Relaxed structures: Pnma Co2Si(100) on P-1 Mg2V2O7(001)

3 cells of Co2Si(100) on 3 of Mg2V2O7(001), with [01-1] along [1-10]; the film is strained by +3.8% and −1.5% in the plane and −0.6% along its normal. The learned potential PET-MAD placed the film on the substrate, for up to three pairs of terminations. DFT then relaxed up to 6 Å on each side of the interface, with the rest of the substrate held and the rest of the film rigid, and the same atoms of each slab alone.

The interface (60 Co, 24 Mg, 84 O, 30 Si and 24 V atoms), relaxed in r2SCAN+rVV10:
222
Lattice="-5.7073 5.3092 0 -9.0616 -5.3092 0 0 0 44.8" pbc="T T F"
O -11.35 -2.2 6.518
O -6.427 -2.2 6.518
O -7.211 3.109 6.518
O -8.09 -4.462 6.785
O -8.874 0.848 6.785
O -3.951 0.848 6.785
Mg -9.954 -0.825 7.096
Mg -5.032 -0.825 7.096
Mg -5.816 4.484 7.096
V -7.511 -3.041 7.474
V -8.295 2.268 7.474
V -3.372 2.268 7.474
O -8.781 -2.045 8.057
O -3.858 -2.045 8.057
O -4.642 3.264 8.057
O -11.106 -0.159 8.466
O -6.183 -0.159 8.466
O -1.26 -0.159 8.466
O -6.823 -3.276 9.14
O -7.607 2.033 9.14
O -2.684 2.033 9.14
V -11.566 0.669 9.791
V -6.643 0.669 9.791
V -1.72 0.669 9.791
Mg -8.324 -2.269 10.282
Mg -9.108 3.04 10.282
Mg -4.185 3.04 10.282
O -9.392 -4.024 10.569
O -10.177 1.285 10.569
O -5.254 1.285 10.569
O -12.509 -0.408 10.723
O -7.586 -0.408 10.723
O -2.663 -0.408 10.723
O -9.801 -1.459 11.555
O -4.878 -1.459 11.555
O -5.662 3.85 11.555
O -7.15 -3.164 11.807
O -7.935 2.145 11.807
O -3.012 2.145 11.807
Mg -13.925 0.385 12.017
Mg -9.002 0.385 12.017
Mg -4.079 0.385 12.017
V -10.719 -2.454 12.579
V -5.796 -2.454 12.579
V -6.58 2.856 12.579
O -9.667 -3.752 13.274
O -10.452 1.557 13.274
O -5.529 1.557 13.274
O -11.218 -1.549 13.854
O -6.295 -1.549 13.854
O -7.079 3.76 13.854
O -13.6 -0.055 14.025
O -8.677 -0.055 14.025
O -3.754 -0.055 14.025
V -8.974 -4.29 14.828
V -9.758 1.019 14.828
V -4.835 1.019 14.828
Mg -12.422 -1.066 15.338
Mg -7.499 -1.066 15.338
Mg -2.576 -1.066 15.338
O -8.188 -2.964 15.506
O -8.972 2.345 15.506
O -4.049 2.345 15.506
O -11.19 0.575 15.757
O -6.267 0.575 15.757
O -1.344 0.575 15.757
O -13.747 -0.063 16.598
O -8.824 -0.063 16.598
O -3.901 -0.063 16.598
O -11.042 -1.833 16.849
O -6.119 -1.833 16.849
O -6.904 3.476 16.849
Mg -6.808 -3.731 17.017
Mg -7.592 1.578 17.017
Mg -2.669 1.578 17.017
V -10.256 -0.507 17.527
V -5.333 -0.507 17.527
V -6.118 4.802 17.527
O -11.337 0.567 18.329
O -6.414 0.567 18.329
O -1.491 0.567 18.329
O -8.013 -3.248 18.501
O -8.797 2.061 18.501
O -3.874 2.061 18.501
O -9.563 -1.045 19.081
O -4.64 -1.045 19.081
O -5.424 4.264 19.081
V -8.511 -2.344 19.775
V -9.296 2.966 19.775
V -4.373 2.966 19.775
Mg -11.012 0.127 20.338
Mg -6.089 0.127 20.338
Mg -1.166 0.127 20.338
O -12.077 -1.63 20.538
O -7.163 -1.637 20.552
O -7.941 3.65 20.558
O -9.426 -3.354 20.798
O -10.222 1.955 20.792
O -5.302 1.969 20.8
O -2.61 0.934 21.576
O -12.457 0.928 21.686
O -7.479 0.904 21.711
O -9.799 -0.776 21.803
O -4.942 -0.767 21.782
O -5.679 4.511 21.79
Mg -10.88 -2.549 22.008
Mg -5.957 -2.548 22.023
Mg -6.781 2.796 22.091
V -13.361 -0.195 22.6
V -8.412 -0.202 22.614
V -3.595 -0.06 22.556
O -7.447 -1.61 23.242
O -12.215 -1.455 23.185
O -2.638 -1.399 23.243
O -4.098 0.836 23.831
O -13.869 0.468 24.009
O -8.86 0.573 23.984
O -10.457 -2.998 24.25
O -5.419 -2.888 24.187
O -6.384 2.689 24.268
V -6.672 -1.924 24.833
V -11.581 -1.847 24.827
V -7.689 3.631 24.896
Mg -5.255 1.433 25.256
Mg -9.302 -4.116 25.403
Mg -10.059 1.214 25.367
O -6.14 -0.398 25.483
O -3.906 2.939 25.692
O -7.727 -2.91 25.799
O -10.758 -0.627 25.753
O -1.668 -0.201 25.766
O -8.77 2.703 25.83
Co -6.982 -3.683 27.306
Co -5.918 -0.344 27.324
Co -4.639 3.21 27.352
Co -10.155 -1.1 27.533
Co -2.051 0.527 27.513
Co -8.878 2.405 27.63
Si -4.306 1.15 28.249
Si -5.391 -2.32 28.281
Si -12.288 -0.505 28.307
Co -7.703 -1.763 28.443
Co -14.503 0.055 28.364
Co -6.553 1.776 28.372
Si -9.559 -3.164 28.482
Si -8.372 0.342 28.468
Si -7.187 3.885 28.644
Co -11.743 -2.655 28.914
Co -3.744 -0.891 28.937
Co -10.6 0.913 28.907
Co -7.215 -3.827 29.621
Co -6.096 -0.286 29.626
Co -5.007 3.273 29.621
Co -9.646 -1.219 29.892
Co -1.691 0.562 29.897
Co -8.51 2.279 29.934
Co -5.169 -2.4 30.592
Co -12.001 -0.628 30.592
Co -4.059 1.139 30.568
Si -7.452 -1.83 30.718
Si -14.279 -0.056 30.706
Si -6.324 1.705 30.709
Si -11.397 -2.723 31.153
Si -3.45 -0.951 31.176
Si -10.27 0.811 31.154
Co -9.153 -3.278 31.306
Co -8.028 0.257 31.317
Co -6.918 3.8 31.304
Co -6.769 -3.877 31.952
Co -5.645 -0.338 31.961
Co -4.529 3.2 31.959
Co -10.111 -1.163 32.307
Co -2.164 0.615 32.309
Co -8.994 2.375 32.32
Co -7.729 -1.768 32.963
Co -14.555 0.001 32.963
Co -6.611 1.771 32.963
Si -5.466 -2.325 33.077
Si -12.292 -0.555 33.077
Si -4.348 1.214 33.077
Si -9.441 -3.214 33.566
Si -8.323 0.326 33.566
Si -7.205 3.865 33.566
Co -11.702 -2.643 33.704
Co -3.758 -0.874 33.704
Co -10.584 0.896 33.704
Co -7.225 -3.834 34.327
Co -6.106 -0.294 34.327
Co -4.988 3.245 34.327
Co -9.658 -1.226 34.688
Co -1.714 0.544 34.688
Co -8.539 2.314 34.688
Co -5.169 -2.41 35.357
Si -7.435 -1.846 35.383
Co -11.994 -0.64 35.357
Si -14.26 -0.076 35.383
Co -4.051 1.13 35.357
Si -6.317 1.694 35.383
Co -9.148 -3.295 35.972
Si -11.442 -2.719 35.987
Si -3.499 -0.949 35.987
Co -8.03 0.245 35.972
Si -10.324 0.821 35.987
Co -6.912 3.784 35.972
Co -6.851 -3.889 36.757
Co -5.733 -0.35 36.757
Co -4.615 3.19 36.757
Co -10.007 -1.185 37.097
Co -2.064 0.584 37.097
Co -8.889 2.354 37.097
Co -7.738 -1.771 37.586
Co -14.564 -0.001 37.586
Co -6.62 1.768 37.586
Si -5.436 -2.351 37.739
Si -12.262 -0.581 37.739
Si -4.318 1.189 37.739
Si -9.488 -3.215 38.182
Si -8.37 0.324 38.182
Si -7.252 3.864 38.182
Co -11.675 -2.667 38.291
Co -3.732 -0.897 38.291
Co -10.557 0.872 38.291

The strained slab of Pnma Co2Si(100) alone (60 Co and 30 Si atoms), relaxed in r2SCAN+rVV10:
90
Lattice="-5.7073 5.3092 0 -9.0616 -5.3092 0 0 0 24" pbc="T T F"
Co -7.059 -3.795 6.565
Co -5.941 -0.259 6.561
Co -4.821 3.286 6.561
Co -10.038 -1.12 6.805
Co -2.096 0.648 6.806
Co -8.92 2.418 6.806
Si -5.402 -2.324 7.331
Si -12.228 -0.556 7.331
Si -4.287 1.214 7.327
Si -9.472 -3.183 7.548
Si -8.35 0.356 7.544
Si -7.233 3.896 7.547
Co -7.678 -1.755 7.626
Co -14.501 0.017 7.622
Co -6.558 1.786 7.627
Co -11.722 -2.628 8.072
Co -3.777 -0.857 8.072
Co -10.601 0.913 8.071
Co -7.232 -3.823 8.798
Co -6.114 -0.285 8.796
Co -4.994 3.256 8.796
Co -9.639 -1.228 9.075
Co -1.692 0.544 9.076
Co -8.52 2.313 9.076
Co -5.177 -2.392 9.712
Co -12.002 -0.622 9.711
Co -4.059 1.148 9.71
Si -7.446 -1.833 9.904
Si -14.271 -0.065 9.903
Si -6.327 1.705 9.904
Si -11.406 -2.718 10.312
Si -3.462 -0.947 10.312
Si -10.288 0.822 10.313
Co -9.165 -3.278 10.473
Co -8.047 0.262 10.473
Co -6.929 3.802 10.473
Co -6.77 -3.878 11.116
Co -5.651 -0.338 11.117
Co -4.532 3.201 11.117
Co -10.124 -1.156 11.467
Co -2.181 0.613 11.467
Co -9.007 2.383 11.467
Co -7.742 -1.765 12.126
Co -14.568 0.004 12.126
Co -6.624 1.774 12.126
Si -5.479 -2.322 12.241
Si -12.305 -0.552 12.241
Si -4.361 1.217 12.241
Si -9.454 -3.211 12.729
Si -8.336 0.329 12.729
Si -7.218 3.868 12.729
Co -11.715 -2.64 12.868
Co -3.771 -0.871 12.868
Co -10.597 0.899 12.868
Co -7.238 -3.831 13.49
Co -6.12 -0.291 13.49
Co -5.001 3.248 13.49
Co -9.671 -1.223 13.851
Co -1.727 0.547 13.851
Co -8.553 2.317 13.851
Co -5.182 -2.407 14.52
Si -7.448 -1.843 14.546
Co -12.007 -0.637 14.52
Si -14.273 -0.073 14.546
Co -4.064 1.133 14.52
Si -6.33 1.697 14.546
Co -9.161 -3.292 15.135
Co -8.043 0.248 15.135
Co -6.925 3.787 15.135
Si -11.456 -2.716 15.151
Si -3.512 -0.946 15.151
Si -10.337 0.824 15.151
Co -6.865 -3.886 15.92
Co -5.746 -0.347 15.92
Co -4.628 3.193 15.92
Co -10.02 -1.182 16.261
Co -2.077 0.587 16.261
Co -8.902 2.357 16.261
Co -7.751 -1.768 16.749
Co -14.577 0.002 16.749
Co -6.633 1.771 16.749
Si -5.449 -2.348 16.902
Si -12.275 -0.578 16.902
Si -4.331 1.192 16.902
Si -9.501 -3.212 17.345
Si -8.383 0.327 17.345
Si -7.265 3.867 17.345
Co -11.688 -2.664 17.454
Co -3.745 -0.894 17.454
Co -10.57 0.875 17.454

The interface (60 Co, 24 Mg, 84 O, 30 Si and 24 V atoms), relaxed in r2SCAN+rVV10:
222
Lattice="-5.7073 5.3092 0 -9.0616 -5.3092 0 0 0 46.08" pbc="T T F"
O -11.35 -2.2 7.064
O -6.427 -2.2 7.064
O -7.211 3.109 7.064
O -8.09 -4.462 7.331
O -8.874 0.848 7.331
O -3.951 0.848 7.331
Mg -9.954 -0.825 7.642
Mg -5.032 -0.825 7.642
Mg -5.816 4.484 7.642
V -7.511 -3.041 8.02
V -8.295 2.268 8.02
V -3.372 2.268 8.02
O -8.781 -2.045 8.603
O -3.858 -2.045 8.603
O -4.642 3.264 8.603
O -11.106 -0.159 9.012
O -6.183 -0.159 9.012
O -1.26 -0.159 9.012
O -6.823 -3.276 9.686
O -7.607 2.033 9.686
O -2.684 2.033 9.686
V -11.566 0.669 10.337
V -6.643 0.669 10.337
V -1.72 0.669 10.337
Mg -8.324 -2.269 10.828
Mg -9.108 3.04 10.828
Mg -4.185 3.04 10.828
O -9.392 -4.024 11.115
O -10.177 1.285 11.115
O -5.254 1.285 11.115
O -12.509 -0.408 11.269
O -7.586 -0.408 11.269
O -2.663 -0.408 11.269
O -9.801 -1.459 12.101
O -4.878 -1.459 12.101
O -5.662 3.85 12.101
O -7.15 -3.164 12.353
O -7.935 2.145 12.353
O -3.012 2.145 12.353
Mg -13.925 0.385 12.563
Mg -9.002 0.385 12.563
Mg -4.079 0.385 12.563
V -10.719 -2.454 13.126
V -5.796 -2.454 13.126
V -6.58 2.856 13.126
O -9.667 -3.752 13.82
O -10.452 1.557 13.82
O -5.529 1.557 13.82
O -11.218 -1.549 14.4
O -6.295 -1.549 14.4
O -7.079 3.76 14.4
O -13.6 -0.055 14.572
O -8.677 -0.055 14.572
O -3.754 -0.055 14.572
V -8.974 -4.29 15.374
V -9.758 1.019 15.374
V -4.835 1.019 15.374
Mg -12.422 -1.066 15.884
Mg -7.499 -1.066 15.884
Mg -2.576 -1.066 15.884
O -8.188 -2.964 16.052
O -8.972 2.345 16.052
O -4.049 2.345 16.052
O -11.19 0.575 16.303
O -6.267 0.575 16.303
O -1.344 0.575 16.303
O -13.747 -0.063 17.144
O -8.824 -0.063 17.144
O -3.901 -0.063 17.144
O -11.042 -1.833 17.395
O -6.119 -1.833 17.395
O -6.904 3.476 17.395
Mg -6.808 -3.731 17.563
Mg -7.592 1.578 17.563
Mg -2.669 1.578 17.563
V -10.256 -0.507 18.073
V -5.333 -0.507 18.073
V -6.118 4.802 18.073
O -11.337 0.567 18.875
O -6.414 0.567 18.875
O -1.491 0.567 18.875
O -8.013 -3.248 19.047
O -8.797 2.061 19.047
O -3.874 2.061 19.047
O -9.563 -1.045 19.627
O -4.64 -1.045 19.627
O -5.424 4.264 19.627
V -8.511 -2.344 20.321
V -9.296 2.966 20.321
V -4.373 2.966 20.321
Mg -11.012 0.127 20.884
Mg -6.089 0.127 20.884
Mg -1.166 0.127 20.884
O -12.084 -1.643 21.113
O -7.156 -1.645 21.094
O -7.934 3.681 21.064
O -9.435 -3.345 21.341
O -10.213 1.942 21.332
O -5.307 1.969 21.337
O -12.427 0.863 22.238
O -2.604 0.914 22.196
O -7.511 0.962 22.17
O -4.851 -0.837 22.3
O -5.685 4.517 22.342
O -9.818 -0.757 22.382
Mg -6.817 2.833 22.517
Mg -5.964 -2.577 22.565
Mg -10.892 -2.548 22.585
V -3.53 -0.158 23.149
V -8.417 -0.124 23.127
V -13.349 -0.243 23.161
O -7.312 -1.4 23.728
O -12.428 -1.64 23.829
O -8.137 3.88 23.799
O -4.165 0.663 24.432
O -13.817 0.493 24.544
O -8.795 0.665 24.51
O -10.365 -2.861 24.618
O -5.624 -3.039 24.681
V -6.687 -1.868 25.346
V -11.618 -2.004 25.412
O -6.303 2.677 25.353
V -7.609 3.722 25.588
Mg -9.235 -3.936 25.805
Mg -10.088 1.27 25.791
Mg -5.181 1.17 26.021
O -9.077 2.948 26.113
O -7.913 -2.533 26.219
O -10.928 -0.617 26.163
O -1.623 0.033 26.169
O -5.943 -0.693 26.38
O -3.467 2.335 26.595
Co -2.175 1.187 27.681
Co -10.337 -0.286 27.895
Co -8.872 3.285 27.882
Co -5.662 -1.367 28.26
Co -4.474 2.126 28.365
Si -6.705 2.667 28.544
Si -9.111 -4.439 28.605
Si -8.011 -0.867 28.557
Co -12.573 0.337 28.568
Si -10.848 1.835 28.862
Si -4.014 0.03 28.966
Si -11.958 -1.725 29.118
Co -8.605 1.237 29.146
Co -9.729 -2.321 29.16
Co -1.773 -0.568 29.266
Co -7.388 -2.856 29.676
Co -6.27 0.656 29.664
Co -5.183 4.17 29.711
Co -3.856 -1.962 30.122
Co -2.652 1.576 30.112
Co -10.604 -0.135 30.181
Co -9.405 -4.331 30.829
Si -6.027 -1.347 30.8
Co -8.299 -0.784 30.802
Si -4.889 2.17 30.798
Co -7.168 2.744 30.8
Si -12.851 0.432 30.858
Si -10.008 -2.229 31.391
Si -8.889 1.315 31.385
Co -12.261 -1.67 31.481
Si -2.056 -0.473 31.456
Co -4.314 0.099 31.457
Co -11.147 1.884 31.486
Co -7.791 -2.843 32.097
Co -6.675 0.681 32.092
Co -5.549 4.222 32.106
Co -10.176 -0.242 32.535
Co -2.243 1.529 32.52
Co -9.076 3.284 32.519
Co -5.724 -1.418 33.108
Co -12.55 0.349 33.125
Co -4.606 2.114 33.103
Si -9.101 -4.403 33.25
Si -7.982 -0.864 33.25
Si -6.864 2.676 33.25
Si -11.954 -1.749 33.756
Si -4.011 0.021 33.756
Si -10.836 1.791 33.756
Co -9.691 -2.306 33.87
Co -1.747 -0.536 33.87
Co -8.573 1.233 33.87
Co -7.337 -2.894 34.478
Co -6.219 0.646 34.478
Co -5.101 4.185 34.478
Co -3.794 -1.963 34.881
Co -10.62 -0.193 34.881
Co -2.676 1.576 34.881
Co -9.397 -4.326 35.534
Co -8.279 -0.787 35.534
Co -7.161 2.753 35.534
Si -6.009 -1.342 35.554
Si -12.835 0.427 35.554
Si -4.891 2.197 35.554
Si -10.015 -2.234 36.129
Si -2.072 -0.465 36.129
Si -8.897 1.305 36.129
Co -12.27 -1.66 36.185
Co -4.327 0.109 36.185
Co -11.152 1.879 36.185
Co -7.793 -2.838 36.832
Co -6.675 0.702 36.832
Co -5.557 4.241 36.832
Co -3.445 -2.008 37.315
Co -10.271 -0.238 37.315
Co -2.327 1.531 37.315
Co -5.743 -1.425 37.789
Co -12.568 0.345 37.789
Co -4.625 2.114 37.789
Si -9.077 -4.402 38.133
Si -7.959 -0.863 38.133
Si -6.841 2.677 38.133
Co -9.7 -2.302 38.443
Co -1.757 -0.532 38.443
Co -8.582 1.237 38.443
Si -11.945 -1.754 38.464
Si -4.002 0.015 38.464
Si -10.827 1.785 38.464
Co -7.332 -2.934 39.023
Co -6.214 0.606 39.023
Co -5.096 4.145 39.023

The strained slab of Pnma Co2Si(100) alone (60 Co and 30 Si atoms), relaxed in r2SCAN+rVV10:
90
Lattice="-5.7073 5.3092 0 -9.0616 -5.3092 0 0 0 25.6" pbc="T T F"
Co -10.153 -0.288 7.272
Co -2.209 1.481 7.272
Co -9.035 3.251 7.272
Si -9.069 -4.418 7.823
Co -5.7 -1.448 7.835
Si -7.951 -0.878 7.823
Co -12.525 0.322 7.835
Co -4.582 2.091 7.835
Si -6.833 2.661 7.823
Si -11.96 -1.765 8.208
Si -4.016 0.005 8.208
Si -10.842 1.775 8.208
Co -9.724 -2.309 8.505
Co -1.781 -0.539 8.505
Co -8.606 1.23 8.505
Co -7.447 -2.9 8.976
Co -6.329 0.64 8.976
Co -5.21 4.179 8.976
Co -3.812 -1.973 9.469
Co -10.637 -0.203 9.469
Co -2.694 1.567 9.469
Co -9.428 -4.332 10.103
Si -6.053 -1.365 10.141
Co -8.31 -0.792 10.103
Si -12.878 0.405 10.141
Si -4.935 2.175 10.141
Co -7.192 2.747 10.103
Si -10.005 -2.242 10.732
Si -2.062 -0.473 10.732
Si -8.887 1.297 10.732
Co -12.27 -1.684 10.76
Co -4.326 0.086 10.76
Co -11.152 1.855 10.76
Co -7.791 -2.86 11.393
Co -6.673 0.679 11.393
Co -5.555 4.219 11.393
Co -10.186 -0.254 11.832
Co -2.243 1.516 11.832
Co -9.068 3.286 11.832
Co -5.725 -1.434 12.415
Co -12.55 0.336 12.415
Co -4.607 2.105 12.415
Si -9.102 -4.413 12.551
Si -7.984 -0.874 12.551
Si -6.866 2.666 12.551
Si -11.956 -1.758 13.058
Si -4.013 0.011 13.058
Si -10.838 1.781 13.058
Co -9.693 -2.316 13.171
Co -1.749 -0.546 13.171
Co -8.575 1.224 13.171
Co -7.339 -2.903 13.779
Co -6.221 0.636 13.779
Co -5.103 4.176 13.779
Co -3.796 -1.973 14.183
Co -10.621 -0.203 14.183
Co -2.678 1.567 14.183
Co -9.399 -4.336 14.836
Co -8.281 -0.796 14.836
Co -7.163 2.743 14.836
Si -6.011 -1.352 14.855
Si -12.837 0.418 14.855
Si -4.893 2.187 14.855
Si -10.017 -2.244 15.43
Si -2.074 -0.474 15.43
Si -8.899 1.296 15.43
Co -12.272 -1.67 15.487
Co -4.328 0.1 15.487
Co -11.154 1.869 15.487
Co -7.795 -2.848 16.133
Co -6.677 0.692 16.133
Co -5.559 4.231 16.133
Co -3.447 -2.018 16.616
Co -10.273 -0.248 16.616
Co -2.329 1.522 16.616
Co -5.745 -1.435 17.09
Co -12.57 0.335 17.09
Co -4.627 2.105 17.09
Si -9.079 -4.412 17.434
Si -7.961 -0.872 17.434
Si -6.843 2.667 17.434
Co -9.702 -2.312 17.744
Co -1.759 -0.542 17.744
Co -8.584 1.228 17.744
Si -11.947 -1.764 17.765
Si -4.004 0.006 17.765
Si -10.829 1.775 17.765
Co -7.334 -2.944 18.325
Co -6.216 0.596 18.325
Co -5.098 4.135 18.325

The interface (60 Co, 24 Mg, 84 O, 30 Si and 24 V atoms), relaxed in r2SCAN+rVV10:
222
Lattice="-5.7073 5.3092 0 -9.0616 -5.3092 0 0 0 44.8" pbc="T T F"
O -11.35 -2.2 6.504
O -6.427 -2.2 6.504
O -7.211 3.109 6.504
O -8.09 -4.462 6.772
O -8.874 0.848 6.772
O -3.951 0.848 6.772
Mg -9.954 -0.825 7.083
Mg -5.032 -0.825 7.083
Mg -5.816 4.484 7.083
V -7.511 -3.041 7.461
V -8.295 2.268 7.461
V -3.372 2.268 7.461
O -8.781 -2.045 8.043
O -3.858 -2.045 8.043
O -4.642 3.264 8.043
O -11.106 -0.159 8.453
O -6.183 -0.159 8.453
O -1.26 -0.159 8.453
O -6.823 -3.276 9.127
O -7.607 2.033 9.127
O -2.684 2.033 9.127
V -11.566 0.669 9.778
V -6.643 0.669 9.778
V -1.72 0.669 9.778
Mg -8.324 -2.269 10.269
Mg -9.108 3.04 10.269
Mg -4.185 3.04 10.269
O -9.392 -4.024 10.556
O -10.177 1.285 10.556
O -5.254 1.285 10.556
O -12.509 -0.408 10.71
O -7.586 -0.408 10.71
O -2.663 -0.408 10.71
O -9.801 -1.459 11.542
O -4.878 -1.459 11.542
O -5.662 3.85 11.542
O -7.15 -3.164 11.794
O -7.935 2.145 11.794
O -3.012 2.145 11.794
Mg -13.925 0.385 12.004
Mg -9.002 0.385 12.004
Mg -4.079 0.385 12.004
V -10.719 -2.454 12.566
V -5.796 -2.454 12.566
V -6.58 2.856 12.566
O -9.667 -3.752 13.261
O -10.452 1.557 13.261
O -5.529 1.557 13.261
O -11.218 -1.549 13.841
O -6.295 -1.549 13.841
O -7.079 3.76 13.841
O -13.6 -0.055 14.012
O -8.677 -0.055 14.012
O -3.754 -0.055 14.012
V -8.974 -4.29 14.815
V -9.758 1.019 14.815
V -4.835 1.019 14.815
Mg -12.422 -1.066 15.325
Mg -7.499 -1.066 15.325
Mg -2.576 -1.066 15.325
O -8.188 -2.964 15.492
O -8.972 2.345 15.492
O -4.049 2.345 15.492
O -11.19 0.575 15.744
O -6.267 0.575 15.744
O -1.344 0.575 15.744
O -13.747 -0.063 16.585
O -8.824 -0.063 16.585
O -3.901 -0.063 16.585
O -11.042 -1.833 16.836
O -6.119 -1.833 16.836
O -6.904 3.476 16.836
Mg -6.808 -3.731 17.004
Mg -7.592 1.578 17.004
Mg -2.669 1.578 17.004
V -10.256 -0.507 17.514
V -5.333 -0.507 17.514
V -6.118 4.802 17.514
O -11.337 0.567 18.316
O -6.414 0.567 18.316
O -1.491 0.567 18.316
O -8.013 -3.248 18.488
O -8.797 2.061 18.488
O -3.874 2.061 18.488
O -9.563 -1.045 19.068
O -4.64 -1.045 19.068
O -5.424 4.264 19.068
V -8.511 -2.344 19.762
V -9.296 2.966 19.762
V -4.373 2.966 19.762
Mg -11.012 0.127 20.325
Mg -6.089 0.127 20.325
Mg -1.166 0.127 20.325
O -12.066 -1.624 20.481
O -7.934 3.655 20.53
O -7.167 -1.66 20.561
O -9.434 -3.352 20.779
O -10.233 1.992 20.795
O -5.305 1.976 20.795
O -2.634 0.937 21.503
O -12.462 0.941 21.607
O -7.481 0.846 21.704
O -4.975 -0.723 21.816
O -5.748 4.567 21.818
O -9.833 -0.742 21.88
Mg -10.873 -2.536 21.959
Mg -6.791 2.745 22.003
Mg -6.022 -2.507 22.102
V -13.382 -0.144 22.539
V -3.575 -0.058 22.512
V -8.438 -0.161 22.715
O -12.389 -1.545 23.036
O -2.642 -1.459 23.152
O -7.542 -1.543 23.427
O -3.925 0.842 23.836
O -13.73 0.594 23.966
O -8.854 0.796 23.992
O -10.512 -2.963 24.107
O -6.446 2.466 24.143
O -5.453 -2.783 24.198
V -11.66 -1.792 24.65
V -7.712 3.444 24.745
V -6.599 -1.864 25.055
Mg -9.378 -4.122 25.164
Mg -5.115 1.515 25.173
O -10.958 -0.435 25.271
O -5.944 -0.335 25.45
Mg -10.098 1.325 25.421
O -1.268 -0.514 25.649
O -3.913 3.067 25.67
O -8.807 2.845 25.908
O -8.154 -2.701 25.971
Co -6.765 -3.204 27.229
Co -5.674 0.196 27.277
Co -4.477 3.818 27.304
Si -6.671 4.443 27.39
Si -9.067 -2.616 27.497
Si -7.813 0.738 27.613
Co -8.463 2.91 27.85
Si -11.962 -0.015 27.916
Si -5.141 -1.819 27.997
Si -4.027 1.703 27.956
Co -9.653 -0.575 28.129
Co -1.699 1.191 28.094
Co -6.226 2.323 28.55
Co -8.459 -4.743 28.555
Co -7.373 -1.244 28.677
Co -11.652 -2.029 28.947
Co -3.729 -0.271 28.933
Co -10.598 1.505 28.905
Co -7.129 4.428 29.626
Si -7.072 -3.231 29.729
Co -9.342 -2.639 29.72
Si -5.961 0.344 29.698
Si -4.844 3.869 29.696
Co -8.248 0.915 29.75
Si -8.862 3.01 30.164
Co -5.402 -1.74 30.347
Si -9.956 -0.543 30.323
Co -12.22 0.015 30.336
Si -1.998 1.208 30.302
Co -4.263 1.785 30.334
Co -8.873 -4.713 30.984
Co -7.751 -1.158 31.03
Co -6.624 2.397 30.975
Co -11.276 -2.101 31.364
Co -3.334 -0.347 31.357
Co -10.153 1.465 31.356
Co -6.807 -3.277 32
Co -5.691 0.266 31.985
Co -4.57 3.801 31.984
Si -9.06 -2.72 32.139
Si -7.936 0.838 32.145
Si -6.831 4.366 32.119
Si -5.094 -1.831 32.617
Si -11.919 -0.061 32.617
Si -3.976 1.709 32.617
Co -9.656 -0.618 32.731
Co -1.713 1.151 32.731
Co -8.538 2.921 32.731
Co -8.407 -4.756 33.372
Co -7.289 -1.217 33.372
Co -6.17 2.322 33.372
Co -11.736 -2.04 33.728
Co -3.792 -0.27 33.728
Co -10.617 1.499 33.728
Co -9.344 -2.637 34.377
Co -8.226 0.903 34.377
Co -7.108 4.442 34.377
Si -7.09 -3.201 34.494
Si -5.972 0.338 34.494
Si -4.854 3.878 34.494
Si -9.959 -0.541 34.946
Si -2.015 1.229 34.946
Si -8.84 2.999 34.946
Co -5.397 -1.753 35.142
Co -12.223 0.016 35.142
Co -4.279 1.786 35.142
Co -8.893 -4.685 35.754
Co -7.774 -1.146 35.754
Co -6.656 2.394 35.754
Co -11.274 -2.1 36.064
Co -3.33 -0.33 36.064
Co -10.156 1.439 36.064
Co -6.828 -3.292 36.749
Co -5.71 0.247 36.749
Co -4.591 3.786 36.749
Si -9.035 -2.736 37.206
Si -7.917 0.803 37.206
Si -6.799 4.343 37.206
Co -9.723 -0.622 37.261
Co -1.78 1.148 37.261
Co -8.605 2.917 37.261
Si -5.189 -1.83 37.493
Si -12.015 -0.06 37.493
Si -4.071 1.709 37.493
Co -8.506 -4.793 38.008
Co -7.388 -1.254 38.008
Co -6.269 2.286 38.008
Co -11.513 -2.128 38.306
Co -3.57 -0.358 38.306
Co -10.395 1.411 38.306
